Relaxed crystal structures

Ca2InAsN4 (Pmn21), relaxed in HSE06:
{"group": "Pmn2_1", "cell": {"a": 6.817, "b": 6.498, "c": 5.5}, "sites": [["Ca", "4b", 0.2462, 0.1734, 0], ["In", "2a", 0, 0.3581, 0.4858], ["As", "2a", 0, 0.6616, 0.9778], ["N", "2a", 0, 0.4052, 0.0969], ["N", "2a", 0, 0.6471, 0.6547], ["N", "4b", 0.2189, 0.81, 0.0625]]}

Ca2InAsN4 (P21), relaxed in HSE06:
{"group": "P2_1", "cell": {"a": 6.543, "b": 5.479, "c": 6.58, "beta": 103.35}, "sites": [["Ca", "2a", 0.1481, 0, 0.9142], ["Ca", "2a", 0.1433, 0.0023, 0.4195], ["In", "2a", 0.3637, 0.4772, 0.7169], ["As", "2a", 0.6674, 0.969, 0.7892], ["N", "2a", 0.4086, 0.0883, 0.7219], ["N", "2a", 0.6517, 0.6474, 0.7833], ["N", "2a", 0.8256, 0.0494, 1.0511], ["N", "2a", 0.8385, 0.046, 0.6044]]}
